Relaxed structures from a DFT study of one Ta atom on free-standing monolayer 1H-MoS2 with two S vacancies, one in each face and as close as they can be

They can include metastable forms and reference structures, such as a clean host or a free molecule. Learned potentials proposed many of the starting structures, and made any amorphous part.

A slab (Mo27S52Ta, net moment 3 μB), relaxed in r2SCAN+rVV10:
80
Lattice="14.2758 8.2421 0 -14.2758 8.2421 0 0 0 17" pbc="T T F"
S -11.053 8.179 6.819
S 11.051 8.179 6.819
S -4.757 2.766 6.917
S -1.569 2.753 6.885
S 1.567 2.753 6.884
S 4.755 2.766 6.917
S -9.511 5.496 6.934
S -6.327 5.509 6.93
S -3.161 5.495 6.947
S 3.159 5.495 6.947
S 6.325 5.51 6.93
S 9.509 5.496 6.934
S -7.899 8.246 6.913
S 7.897 8.246 6.913
S -4.73 8.26 6.946
S 4.728 8.26 6.946
S -6.336 11.002 6.933
S 6.333 11.002 6.933
S -0.001 5.498 6.956
S -1.576 8.263 6.962
S 1.574 8.263 6.962
S -3.143 11.034 6.956
S -0.001 11.043 6.968
S 3.141 11.034 6.956
S -1.543 13.858 6.959
S 1.539 13.859 6.959
Mo -12.599 9.138 8.37
Mo 12.597 9.139 8.371
Mo -9.502 9.159 8.445
Mo 9.499 9.159 8.445
Mo -3.163 3.643 8.485
Mo -0.001 3.628 8.477
Mo 3.16 3.643 8.485
Mo -6.344 3.674 8.482
Mo 6.342 3.674 8.482
Mo -11.099 6.444 8.476
Mo -7.918 6.422 8.48
Mo -4.745 6.418 8.499
Mo -1.583 6.412 8.511
Mo 1.581 6.412 8.51
Mo 4.742 6.418 8.499
Mo 7.916 6.422 8.48
Mo 11.096 6.444 8.476
Mo -6.334 9.169 8.487
Mo -3.158 9.189 8.51
Mo -0.001 9.191 8.519
Mo 3.155 9.189 8.51
Mo 6.332 9.169 8.487
Mo -4.757 11.923 8.496
Mo 4.755 11.923 8.496
Mo -1.57 11.98 8.515
Mo 1.568 11.981 8.515
Mo -0.002 14.834 8.548
S -9.512 5.518 10.037
S -6.341 5.503 10.044
S -0.001 5.466 10.048
S 6.338 5.503 10.044
S 9.509 5.518 10.037
S -11.117 8.269 10.005
S -7.932 8.256 10.029
S 7.929 8.256 10.029
S 11.115 8.269 10.006
S -9.514 10.98 10.02
S -6.348 11.001 10.043
S 6.345 11.002 10.043
S 9.512 10.98 10.02
S -1.535 2.646 10.076
S 1.533 2.645 10.076
S -3.168 5.475 10.053
S 3.165 5.475 10.053
S -4.751 8.258 10.052
S -1.584 8.256 10.068
S 1.581 8.257 10.068
S 4.748 8.259 10.052
S -3.161 11.037 10.061
S -0.001 11.045 10.066
S 3.158 11.037 10.061
S -1.559 13.868 10.08
S 1.556 13.869 10.079
Ta -0.001 0.515 10.181

A slab (Mo27S52Ta, net moment 3 μB), relaxed in r2SCAN+rVV10:
80
Lattice="14.2758 8.2421 0 -14.2758 8.2421 0 0 0 17" pbc="T T F"
Ta 13.847 7.996 6.819
S 1.505 2.668 6.92
S 4.729 2.731 6.934
S 3.157 5.471 6.939
S 6.353 5.496 6.932
S -11.213 8.212 6.92
S -7.96 8.241 6.939
S 4.768 8.238 6.949
S -4.758 8.252 6.949
S 7.97 8.258 6.947
S 11.236 8.259 6.924
S -6.34 10.996 6.932
S -3.14 11.015 6.947
S -1.506 13.844 6.924
S -1.584 2.733 6.995
S -4.734 2.767 6.981
S -6.335 5.498 6.957
S -3.165 5.499 6.972
S -0.005 5.5 6.963
S 9.561 5.52 6.952
S 1.594 8.249 6.957
S -1.577 8.254 6.957
S 0.029 11.002 6.981
S 3.18 10.994 6.972
S 6.359 10.992 6.957
S 1.575 13.746 6.995
S 4.76 13.731 6.964
Mo 1.447 0.836 8.452
Mo 3.135 3.622 8.485
Mo -6.334 3.667 8.519
Mo -0.013 3.663 8.524
Mo 6.335 3.658 8.481
Mo -7.929 6.415 8.504
Mo -4.755 6.426 8.513
Mo -1.584 6.428 8.52
Mo 1.591 6.411 8.504
Mo 4.759 6.393 8.49
Mo 7.951 6.417 8.49
Mo 11.152 6.438 8.523
Mo -9.572 9.146 8.485
Mo -6.361 9.167 8.49
Mo -3.167 9.178 8.501
Mo 0.009 9.165 8.519
Mo 3.188 9.154 8.513
Mo 6.365 9.153 8.501
Mo 9.558 9.169 8.515
Mo -4.744 11.919 8.49
Mo -1.556 11.935 8.515
Mo 4.774 11.899 8.52
Mo 3.165 14.642 8.524
Mo -1.596 1.015 8.63
Mo -3.163 3.688 8.555
Mo 1.612 11.902 8.555
Mo 0.081 14.594 8.63
S 1.522 2.659 10.041
S 4.731 2.732 10.032
S 3.168 5.457 10.044
S 6.351 5.486 10.039
S 9.533 5.504 10.044
S -11.213 8.232 10.041
S -7.966 8.257 10.044
S -6.35 11 10.039
S -4.755 2.747 10.084
S -9.496 5.499 10.066
S -6.342 5.508 10.068
S -3.173 5.532 10.088
S 0.014 5.512 10.066
S 1.599 8.238 10.068
S 4.777 8.219 10.054
S 7.956 8.242 10.054
S 11.126 8.234 10.116
S -4.77 8.27 10.054
S -1.59 8.262 10.07
S -3.16 11.011 10.054
S 0.001 10.993 10.083
S 3.204 10.97 10.088
S 6.36 10.977 10.07
S -1.582 13.76 10.116
S -1.538 2.834 10.181
S 1.685 13.735 10.181
